Relaxed structures from a DFT study of a Si dangling bond (backed by three Si) near the interface of Al2O3 on Si(001)

They can include metastable forms and reference structures, such as a clean host or a free molecule. Learned potentials proposed many of the starting structures, and made any amorphous part.

A reaction's end (Al54H5O94Si104, net moment 1 μB), relaxed in r2SCAN:
257
Lattice="10.8885 0 0 0 10.8885 0 0.0498 0.3116 31.9149" pbc="T T T"
O 1.468 4.259 0.013
O 4.058 7.102 0.096
Si 0.25 5.302 0.516
Si 5.123 5.926 0.527
Si 6.021 10.439 0.489
Si 8.379 2.583 0.552
Si 7.754 8.774 0.625
Si 10.707 0.442 0.684
Si 2.579 3.202 0.674
Si 3.062 8.262 0.699
Si 6.881 1.342 1.841
Si 1.401 6.97 1.79
Si 6.827 6.982 1.825
Si 1.452 1.561 1.94
Si 9.585 4.17 1.867
Si 9.508 9.7 1.879
Si 4.12 4.348 1.972
Si 4.329 9.687 1.988
Si 5.535 2.851 3.141
Si 8.23 5.602 3.149
Si 2.865 0.171 3.218
Si 0.058 8.323 3.159
Si 8.227 0.145 3.343
Si 0.032 2.866 3.311
Si 2.727 5.673 3.297
Si 5.566 8.279 3.358
Si 6.882 4.229 4.528
Si 9.585 6.969 4.548
Si 1.444 9.685 4.531
Si 4.18 1.551 4.586
Si 1.406 4.261 4.63
Si 9.592 1.51 4.67
Si 4.131 6.97 4.657
Si 6.903 9.652 4.697
Si 0.103 0.136 5.945
Si 5.52 5.574 5.931
Si 5.517 0.175 5.976
Si 2.799 2.892 5.95
Si 8.222 2.905 5.963
Si 0.049 5.628 5.96
Si 8.277 8.297 5.998
Si 2.778 8.353 5.963
Si 1.445 1.511 7.308
Si 6.882 1.536 7.339
Si 4.164 4.242 7.308
Si 9.59 4.259 7.325
Si 6.88 6.933 7.315
Si 1.43 6.983 7.323
Si 4.142 9.7 7.327
Si 9.642 9.683 7.323
Si 2.79 0.163 8.69
Si 8.278 0.167 8.67
Si 0.071 2.873 8.66
Si 5.511 2.901 8.683
Si 2.814 5.611 8.661
Si 8.238 5.602 8.697
Si 0.091 8.342 8.694
Si 5.524 8.323 8.659
Si 4.159 1.527 10.022
Si 1.444 4.236 10.001
Si 4.181 6.96 10.04
Si 9.602 6.993 10.027
Si 6.912 9.682 10.008
Si 9.612 1.53 10.071
Si 6.882 4.242 10.057
Si 1.429 9.701 10.071
Si 5.578 0.195 11.333
Si 0.076 5.609 11.328
Si 2.787 2.869 11.374
Si 8.217 2.879 11.431
Si 5.572 5.63 11.428
Si 2.814 8.325 11.38
Si 8.251 8.336 11.413
Si 0.072 0.167 11.459
Si 4.237 9.716 12.64
Si 4.207 4.194 12.689
Si 9.574 4.322 12.707
Si 1.434 6.935 12.695
Si 1.446 1.546 12.801
Si 6.879 1.49 12.823
Si 6.948 6.985 12.838
Si 9.559 9.7 12.822
Si 2.938 0.149 14.033
Si 2.846 5.551 13.972
Si 10.864 2.959 14.052
Si 0.073 8.282 14.059
Si 5.564 8.438 14.074
Si 5.519 2.885 14.156
Si 8.32 5.628 14.238
Si 8.191 0.15 14.275
Si 4.197 6.979 15.227
Si 1.45 4.251 15.326
Si 1.51 9.678 15.26
Si 9.535 1.655 15.525
Si 6.897 4.211 15.542
Si 4.151 1.531 15.558
Si 6.766 9.696 15.709
Si 9.725 7.159 15.796
Si 0.548 0.613 16.332
Si 2.184 2.367 16.504
Si 5.667 5.86 16.635
Si 2.728 8.146 16.574
H 10.223 8.428 16.598
Si 0.561 5.85 16.759
Si 5.608 0.457 17.098
Si 7.994 2.721 17.065
Si 7.864 8.093 17.09
O 1.676 7.007 17.164
O 6.772 6.882 17.359
O 6.989 1.383 17.533
H 4.827 5.286 17.707
O 3.542 8.759 17.824
O 0.457 0.26 17.898
O 2.101 2.435 18.171
O 0.436 5.082 18.205
O 8.311 3.339 18.503
O 8.41 8.731 18.461
H 1.295 9.686 18.582
O 5.198 0.372 18.739
Al 1.493 0.88 19.19
Al 1.032 3.635 19.232
Al 7.011 0.878 19.441
Al 3.692 8.265 19.481
O 1.657 9.863 19.469
O 2.469 4.66 19.629
O 5.396 7.621 19.618
O 8.768 0.601 19.662
O 0.358 2.106 19.809
O 5.389 4.704 19.824
Al 1.146 6.016 19.771
O 7.898 5.608 19.876
Al 6.234 6.16 20.032
Al 8.64 9.628 19.98
O 10.676 7.181 20.148
O 2.242 7.419 20.082
Al 7.62 3.773 20.162
O 6.56 2.301 20.322
Al 4.392 0.216 20.409
O 2.816 1.026 20.442
O 6.896 10.163 20.376
Al 3.885 4.418 20.584
O 0.219 4.685 20.569
Al 0.835 8.639 20.554
Al 9.813 1.615 20.663
Al 9.098 6.6 20.738
O 4.254 9.406 20.718
O 10.201 9.617 20.822
Al 5.989 8.712 20.994
O 8.093 8.1 21.118
O 9.044 3.137 21.199
O 4.083 2.999 21.607
O 6.096 6.622 21.791
O 5.2 0.724 21.916
Al 2.72 1.9 22.003
O 3.409 5.477 22.024
O 10.568 0.925 22.085
Al 5.814 2.493 22.071
O 6.894 4.054 22.069
Al 10.433 4.41 22.16
O 1.362 9.197 22.197
O 9.064 5.668 22.266
O 1.469 3.135 22.384
Al 10.601 10.044 22.566
Al 4.647 6.459 22.764
O 6.207 9.127 22.761
O 7.345 1.661 22.907
Al 8.196 8.43 22.914
Al 6.658 10.923 22.89
Al 8.297 3.116 22.992
Al 2.163 4.642 22.99
O 0.712 5.612 23.061
Al 7.207 5.567 23.117
O 9.99 8.291 23.203
O 8.358 10.209 23.249
O 2.138 0.906 23.326
O 3.978 7.952 23.288
Al 0.394 1.807 23.546
O 10.042 3.166 23.483
Al 2.433 8.752 23.472
O 5.274 2.732 23.962
O 5.477 5.569 24.004
Al 10.899 6.982 23.977
O 7.64 7.139 23.982
O 7.921 4.337 24.333
Al 4.985 9.182 24.291
O 10.73 10.816 24.283
O 2.979 4.12 24.437
O 5.744 10.83 24.503
O 1.463 7.826 24.622
Al 4.74 4.201 24.717
O 3.216 9.783 24.72
Al 9.106 10.493 24.857
Al 2.146 0.446 25.088
Al 5.071 1.422 25.086
O 1.03 2.05 25.318
O 10.238 6.148 25.377
Al 8.854 5.051 25.608
O 3.442 1.576 25.703
Al 7.382 7.672 25.669
O 5.696 8.289 25.667
O 8.523 9.054 25.713
Al 2.305 3.16 25.866
O 8.553 0.626 26.197
Al 1.979 8.424 26.249
O 1.436 10.21 26.442
O 4.479 4.34 26.496
O 7.709 6.091 26.463
O 5.867 2.021 26.563
O 1.837 4.915 26.553
O 9.858 4.215 26.827
O 3.455 7.435 26.786
Al 0.268 5.732 26.932
Al 3.377 5.697 27.077
Al 7.342 1.373 27.185
O 0.779 7.509 27.216
Al 5.172 8.106 27.437
Al 8.214 9.746 27.383
O 2.719 2.892 27.745
Al 4.715 2.859 27.682
O 7.24 8.281 27.7
Al 0.399 10.855 27.743
Al 9.66 2.967 28.007
O 9.927 9.716 27.969
O 7.949 2.641 28.194
Al 7.603 6.58 28.189
O 7.036 10.883 28.215
O 10.607 1.51 28.344
O 5.642 6.535 28.273
O 4.669 9.419 28.401
Al 10.624 8.126 28.514
O 9.422 6.879 28.551
O 0.507 5.215 28.695
O 4.419 1.347 28.773
Al 1.897 4.186 28.901
O 3.305 5.273 28.861
O 1.79 10.93 28.93
Al 2.691 1.533 28.951
O 5.588 3.767 28.965
Al 5.443 10.752 29.127
O 7.949 5.213 29.306
Al 4.992 5.391 29.426
Al 7.268 3.629 29.544
Al 9.801 5.397 29.63
O 9.9 3.505 29.693
O 1.64 2.678 29.908
O 0.554 8.577 29.911
Al 10.843 2.064 30.188
Al 1.405 9.937 30.379
O 5.716 10.934 30.838
O 0.398 0.422 31.035
O 5.539 5.548 31.035
O 7.535 3.156 31.165
O 10.292 6.017 31.169
H 8.225 8.714 31.153
H 3.449 2.902 31.506
O 2.649 9.622 31.481
O 9.794 1.984 31.885

A reaction's end (Al54H5O94Si104, net moment 1 μB), relaxed in r2SCAN:
257
Lattice="10.8885 0 0 0 10.8885 0 0.0498 0.3116 31.9149" pbc="T T T"
O 1.464 4.257 0.012
O 4.051 7.099 0.094
Si 0.246 5.301 0.515
Si 5.118 5.925 0.526
Si 6.014 10.437 0.488
Si 8.373 2.582 0.55
Si 7.747 8.771 0.625
Si 10.702 0.44 0.684
Si 2.574 3.2 0.675
Si 3.057 8.26 0.699
Si 6.875 1.341 1.839
Si 1.395 6.969 1.79
Si 6.821 6.98 1.825
Si 1.446 1.56 1.94
Si 9.579 4.169 1.866
Si 9.502 9.698 1.877
Si 4.114 4.347 1.971
Si 4.323 9.685 1.988
Si 5.528 2.849 3.14
Si 8.223 5.6 3.148
Si 2.859 0.168 3.217
Si 0.051 8.321 3.159
Si 8.22 0.143 3.341
Si 0.025 2.863 3.31
Si 2.721 5.671 3.296
Si 5.559 8.277 3.359
Si 6.875 4.226 4.528
Si 9.577 6.966 4.548
Si 1.437 9.683 4.531
Si 4.173 1.548 4.585
Si 1.4 4.259 4.63
Si 9.584 1.507 4.669
Si 4.123 6.967 4.658
Si 6.896 9.65 4.696
Si 0.095 0.134 5.945
Si 2.792 2.89 5.95
Si 5.513 5.571 5.931
Si 5.509 0.171 5.976
Si 8.214 2.902 5.963
Si 0.041 5.625 5.96
Si 8.268 8.294 5.998
Si 2.769 8.35 5.964
Si 1.435 1.511 7.307
Si 6.874 1.532 7.338
Si 4.157 4.238 7.309
Si 9.581 4.256 7.324
Si 6.869 6.933 7.315
Si 1.422 6.979 7.325
Si 4.132 9.697 7.327
Si 9.637 9.675 7.323
Si 2.776 0.159 8.688
Si 8.273 0.16 8.664
Si 0.063 2.873 8.662
Si 5.503 2.896 8.683
Si 2.805 5.607 8.663
Si 8.23 5.602 8.694
Si 0.082 8.334 8.701
Si 5.509 8.318 8.661
Si 4.143 1.523 10.018
Si 1.434 4.238 10.007
Si 4.163 6.958 10.047
Si 9.594 6.98 10.038
Si 6.906 9.676 10
Si 9.606 1.521 10.065
Si 6.874 4.245 10.051
Si 1.419 9.697 10.075
Si 5.566 0.188 11.317
Si 2.774 2.867 11.374
Si 8.214 2.877 11.411
Si 0.07 5.6 11.354
Si 5.561 5.628 11.426
Si 2.793 8.32 11.395
Si 8.237 8.327 11.412
Si 0.058 0.16 11.463
Si 4.247 9.699 12.634
Si 4.19 4.196 12.687
Si 9.578 4.271 12.72
Si 1.405 6.948 12.733
Si 1.44 1.536 12.802
Si 6.86 1.504 12.783
Si 6.936 6.974 12.84
Si 9.533 9.698 12.821
Si 2.953 0.149 14.005
Si 2.84 5.557 13.978
Si 5.515 2.889 14.14
Si 10.864 2.908 14.097
Si 10.899 8.283 14.111
Si 5.558 8.427 14.094
Si 8.131 0.152 14.224
Si 8.314 5.587 14.214
Si 1.532 9.662 15.217
Si 1.446 4.256 15.328
Si 4.194 6.965 15.256
Si 4.166 1.525 15.541
Si 6.884 4.211 15.531
Si 9.457 1.482 15.662
Si 9.618 6.981 15.664
Si 6.777 9.702 15.71
Si 0.71 0.639 16.282
Si 2.257 2.424 16.518
Si 5.734 5.906 16.638
Si 2.705 8.144 16.569
H 9.337 0.308 16.692
Si 0.523 5.848 16.745
Si 7.996 8.128 17.024
Si 5.596 0.45 17.098
Si 7.963 2.733 17.067
O 1.566 7.074 17.136
O 6.88 6.925 17.286
O 6.941 1.413 17.55
O 0.61 0.263 17.84
H 4.949 5.359 17.763
O 3.502 8.755 17.829
O 2.142 2.474 18.181
O 0.436 5.094 18.201
O 8.544 8.744 18.412
O 8.293 3.351 18.503
H 1.35 9.694 18.599
O 5.169 0.363 18.732
Al 1.537 0.895 19.191
Al 1.038 3.643 19.226
Al 7.013 0.881 19.428
Al 3.698 8.257 19.48
O 1.658 9.877 19.504
O 2.469 4.675 19.635
O 5.404 7.612 19.587
O 8.775 0.612 19.651
O 0.364 2.101 19.778
O 5.387 4.689 19.84
Al 1.142 6.021 19.776
O 7.89 5.609 19.874
Al 8.659 9.634 19.945
Al 6.225 6.15 20.031
O 2.24 7.422 20.079
Al 7.614 3.772 20.164
O 10.677 7.18 20.162
O 6.563 2.293 20.329
O 6.904 10.144 20.311
Al 4.403 0.203 20.41
O 2.836 1.033 20.452
Al 3.88 4.416 20.593
O 0.217 4.68 20.564
Al 0.833 8.642 20.561
Al 9.824 1.619 20.652
Al 9.091 6.603 20.731
O 4.271 9.391 20.717
O 10.198 9.62 20.824
Al 6.012 8.701 20.974
O 8.087 8.103 21.101
O 9.047 3.137 21.195
O 4.088 3.001 21.621
O 6.088 6.633 21.782
O 5.216 0.715 21.912
Al 2.729 1.901 22.012
O 3.405 5.481 22.029
O 10.579 0.931 22.078
Al 5.819 2.49 22.071
O 6.897 4.054 22.069
Al 10.427 4.414 22.154
O 1.359 9.198 22.203
O 9.058 5.671 22.26
O 1.474 3.134 22.382
Al 10.598 10.05 22.563
O 6.22 9.132 22.747
Al 4.645 6.464 22.763
O 7.347 1.664 22.917
Al 8.191 8.436 22.903
Al 6.661 10.926 22.903
Al 8.301 3.117 22.991
Al 2.158 4.644 22.992
O 0.707 5.614 23.057
Al 7.209 5.567 23.115
O 9.984 8.293 23.2
O 8.362 10.215 23.248
O 2.144 0.905 23.33
O 3.98 7.958 23.288
Al 0.397 1.81 23.543
O 10.044 3.17 23.48
Al 2.432 8.754 23.475
O 5.274 2.729 23.966
O 5.477 5.568 23.997
Al 10.896 6.985 23.974
O 7.638 7.144 23.973
O 7.923 4.339 24.331
Al 4.985 9.182 24.288
O 10.73 10.822 24.28
O 2.978 4.12 24.436
O 5.741 10.828 24.505
O 1.461 7.825 24.622
Al 4.739 4.201 24.714
O 3.214 9.781 24.726
Al 9.109 10.493 24.857
Al 2.144 0.448 25.091
Al 5.068 1.421 25.09
O 1.03 2.054 25.316
O 10.237 6.15 25.375
Al 8.855 5.052 25.607
O 3.44 1.576 25.708
Al 7.384 7.673 25.662
O 5.697 8.288 25.662
O 8.525 9.054 25.711
Al 2.304 3.163 25.868
O 8.551 0.624 26.198
Al 1.979 8.426 26.248
O 1.431 10.212 26.442
O 4.477 4.34 26.493
O 1.836 4.918 26.549
O 7.708 6.092 26.458
O 5.866 2.02 26.565
O 9.858 4.215 26.825
O 3.456 7.435 26.783
Al 0.267 5.734 26.931
Al 3.375 5.697 27.076
Al 7.341 1.373 27.186
O 0.78 7.511 27.215
Al 5.172 8.105 27.433
Al 8.212 9.746 27.381
O 2.716 2.894 27.746
Al 4.712 2.859 27.682
O 7.238 8.281 27.697
Al 0.396 10.855 27.745
Al 9.66 2.969 28.006
O 9.924 9.716 27.969
O 7.948 2.643 28.192
Al 7.601 6.58 28.185
O 7.035 10.884 28.216
O 10.604 1.511 28.343
O 5.641 6.534 28.27
O 4.667 9.42 28.394
O 9.421 6.879 28.546
Al 10.622 8.127 28.512
O 0.506 5.216 28.693
O 4.416 1.347 28.772
Al 1.896 4.188 28.906
O 3.304 5.274 28.86
O 1.787 10.93 28.93
Al 2.687 1.534 28.952
O 5.586 3.768 28.963
Al 5.44 10.751 29.125
O 7.947 5.214 29.303
Al 4.991 5.393 29.424
Al 7.266 3.63 29.543
Al 9.8 5.398 29.628
O 9.898 3.507 29.692
O 1.636 2.678 29.908
O 0.55 8.577 29.91
Al 10.839 2.064 30.189
Al 1.401 9.937 30.379
O 5.709 10.931 30.837
O 0.393 0.421 31.034
O 5.536 5.549 31.034
O 7.532 3.156 31.162
O 10.288 6.017 31.168
H 8.217 8.711 31.153
H 3.446 2.897 31.509
O 2.645 9.621 31.48
O 9.789 1.983 31.884

A reaction's end (Al54H5O94Si104, net moment 1 μB), relaxed in r2SCAN:
257
Lattice="10.8885 0 0 0 10.8885 0 0.0498 0.3116 31.9149" pbc="T T T"
O 1.443 4.242 0.033
O 4.028 7.093 0.104
Si 8.363 2.578 0.545
Si 0.23 5.294 0.523
Si 5.101 5.922 0.53
Si 6.001 10.427 0.491
Si 7.731 8.761 0.634
Si 10.69 0.439 0.678
Si 2.557 3.188 0.688
Si 3.038 8.255 0.714
Si 6.859 1.337 1.837
Si 1.375 6.962 1.801
Si 6.799 6.974 1.836
Si 9.557 4.165 1.87
Si 9.487 9.696 1.878
Si 1.426 1.55 1.951
Si 4.098 4.34 1.976
Si 4.308 9.68 1.997
Si 5.508 2.84 3.146
Si 2.836 0.158 3.227
Si 8.198 5.591 3.158
Si 0.027 8.315 3.168
Si 8.2 0.137 3.343
Si 10.889 2.857 3.315
Si 2.7 5.66 3.304
Si 5.537 8.27 3.37
Si 6.848 4.219 4.538
Si 1.411 9.677 4.542
Si 4.148 1.541 4.593
Si 1.375 4.25 4.637
Si 9.55 6.959 4.557
Si 9.559 1.503 4.676
Si 4.098 6.96 4.666
Si 6.875 9.645 4.703
Si 5.484 5.563 5.942
Si 0.065 0.128 5.955
Si 5.483 0.162 5.983
Si 2.762 2.878 5.96
Si 8.186 2.894 5.972
Si 0.013 5.616 5.967
Si 2.741 8.341 5.97
Si 8.239 8.286 6.009
Si 1.404 1.502 7.324
Si 6.843 1.524 7.347
Si 4.125 4.23 7.317
Si 9.55 4.249 7.334
Si 6.838 6.924 7.329
Si 1.391 6.973 7.33
Si 4.106 9.685 7.335
Si 9.602 9.672 7.334
Si 2.747 0.141 8.697
Si 8.23 0.149 8.681
Si 0.024 2.862 8.678
Si 5.471 2.887 8.689
Si 2.769 5.599 8.667
Si 8.198 5.592 8.707
Si 0.049 8.329 8.704
Si 5.476 8.308 8.678
Si 4.112 1.51 10.02
Si 1.39 4.241 10.011
Si 9.555 6.988 10.041
Si 6.862 9.671 10.028
Si 9.564 1.506 10.083
Si 6.84 4.23 10.062
Si 4.129 6.939 10.057
Si 1.387 9.681 10.085
Si 5.517 0.183 11.343
Si 0.024 5.612 11.349
Si 2.728 2.85 11.351
Si 8.164 2.855 11.433
Si 5.529 5.613 11.431
Si 2.751 8.292 11.404
Si 8.202 8.324 11.431
Si 0.022 0.138 11.466
Si 4.191 9.677 12.643
Si 4.153 4.16 12.662
Si 9.52 4.3 12.699
Si 1.386 1.536 12.786
Si 6.814 1.48 12.83
Si 1.371 6.918 12.755
Si 6.901 6.962 12.85
Si 9.514 9.685 12.854
Si 2.89 0.152 13.983
Si 10.83 2.945 14.03
Si 2.789 5.484 13.954
Si 10.829 8.198 14.143
Si 5.542 8.444 14.078
Si 5.431 2.857 14.152
Si 8.254 5.567 14.223
Si 8.128 0.154 14.271
Si 4.197 6.9 15.143
Si 1.233 9.871 15.102
Si 1.428 4.184 15.343
Si 9.422 1.724 15.496
Si 6.788 4.208 15.531
Si 4.093 1.47 15.554
Si 9.57 6.908 15.719
Si 6.753 9.688 15.722
Si 0.394 0.703 16.325
H 2.071 9.227 16.273
Si 2.141 2.282 16.525
Si 5.665 5.907 16.65
Si 2.843 7.872 16.668
Si 0.501 5.754 16.763
Si 7.9 2.768 17.036
Si 7.943 8.096 17.035
Si 5.581 0.433 17.094
O 1.571 6.979 17.153
O 6.797 6.923 17.328
O 6.958 1.386 17.509
H 4.822 5.385 17.743
O 3.727 8.543 17.791
O 0.172 0.232 17.954
O 2.125 2.283 18.189
O 0.456 4.99 18.211
H 10.172 0.431 18.343
O 8.52 8.765 18.384
O 8.241 3.373 18.471
O 5.186 0.377 18.733
Al 1.567 0.701 19.249
Al 1.102 3.552 19.264
Al 7.054 0.897 19.392
O 1.908 9.817 19.395
O 8.849 0.624 19.541
Al 3.533 8.492 19.521
O 2.532 4.609 19.592
O 5.362 7.675 19.702
O 0.404 2.005 19.807
O 5.478 4.712 19.831
Al 1.177 5.987 19.765
O 7.915 5.65 19.858
Al 8.681 9.601 19.944
Al 6.251 6.227 20.043
Al 7.57 3.816 20.147
O 10.706 7.173 20.094
O 2.261 7.387 20.079
O 6.585 2.281 20.32
O 6.966 10.196 20.314
Al 4.432 0.311 20.427
Al 0.906 8.691 20.406
O 2.857 1.088 20.479
Al 3.949 4.426 20.57
O 0.3 4.637 20.577
Al 9.831 1.629 20.674
Al 9.132 6.621 20.711
O 10.28 9.675 20.724
O 4.285 9.514 20.759
Al 5.969 8.814 20.957
O 8.158 8.134 21.084
O 9.048 3.148 21.156
O 4.144 3.02 21.619
O 6.171 6.58 21.822
O 5.256 0.746 21.944
Al 2.778 1.928 22.035
O 3.45 5.483 22.005
O 10.546 0.923 22.107
Al 5.861 2.499 22.094
O 6.925 4.049 22.065
O 1.391 9.18 22.14
Al 10.465 4.443 22.154
O 9.104 5.684 22.238
O 1.517 3.14 22.399
Al 10.665 10.024 22.526
Al 4.692 6.465 22.748
O 6.247 9.144 22.729
O 7.393 1.674 22.926
Al 8.206 8.444 22.888
Al 6.697 10.941 22.93
Al 8.336 3.133 22.968
Al 2.201 4.661 22.981
O 0.748 5.628 23.044
Al 7.228 5.578 23.104
O 10.01 8.303 23.155
O 2.156 0.906 23.313
O 4.011 7.961 23.257
O 8.379 10.213 23.266
O 10.078 3.189 23.448
Al 2.452 8.749 23.429
Al 0.429 1.829 23.522
Al 10.916 6.997 23.947
O 5.301 2.731 23.977
O 5.497 5.578 24.013
O 7.679 7.15 23.969
O 7.957 4.351 24.312
Al 4.996 9.182 24.278
O 10.8 10.771 24.275
O 3.003 4.13 24.436
O 5.756 10.826 24.511
O 1.481 7.833 24.594
Al 4.765 4.206 24.72
O 3.221 9.772 24.702
Al 9.169 10.47 24.853
Al 2.13 0.43 25.069
Al 5.071 1.416 25.091
O 1.032 2.058 25.299
O 10.265 6.155 25.353
Al 8.879 5.064 25.592
O 5.721 8.29 25.647
O 3.437 1.564 25.683
Al 7.411 7.678 25.654
O 8.575 9.038 25.715
Al 2.322 3.15 25.852
O 8.576 0.607 26.187
Al 2.002 8.427 26.222
O 1.458 10.209 26.448
O 4.504 4.337 26.496
O 7.731 6.096 26.451
O 5.872 2.004 26.567
O 1.857 4.905 26.56
O 9.88 4.223 26.809
O 3.477 7.433 26.763
Al 0.288 5.737 26.915
Al 3.402 5.697 27.067
Al 7.362 1.365 27.169
O 0.801 7.511 27.197
Al 5.195 8.109 27.419
Al 8.239 9.748 27.374
O 2.741 2.882 27.732
Al 4.734 2.86 27.686
O 7.253 8.286 27.684
Al 0.421 10.856 27.746
Al 9.679 2.973 27.988
O 9.948 9.719 27.971
O 7.966 2.647 28.165
Al 7.618 6.585 28.176
O 7.06 10.886 28.215
O 10.625 1.516 28.33
O 5.658 6.538 28.264
O 4.686 9.425 28.377
O 9.435 6.887 28.541
Al 10.647 8.126 28.499
O 0.516 5.221 28.684
O 4.435 1.35 28.779
O 3.323 5.272 28.848
Al 1.91 4.19 28.864
O 1.804 10.935 28.939
Al 2.706 1.537 28.952
O 5.607 3.771 28.961
Al 5.459 10.751 29.118
O 7.961 5.218 29.295
Al 5.008 5.395 29.419
Al 7.292 3.628 29.526
Al 9.812 5.403 29.619
O 9.902 3.507 29.679
O 1.646 2.691 29.89
O 0.575 8.571 29.9
Al 10.851 2.072 30.177
Al 1.405 9.94 30.381
O 5.708 10.913 30.836
O 0.39 0.426 31.029
O 5.53 5.556 31.036
O 7.533 3.151 31.15
O 10.286 6.013 31.167
H 8.199 8.696 31.164
H 3.425 2.877 31.524
O 2.629 9.626 31.505
O 9.784 1.986 31.882
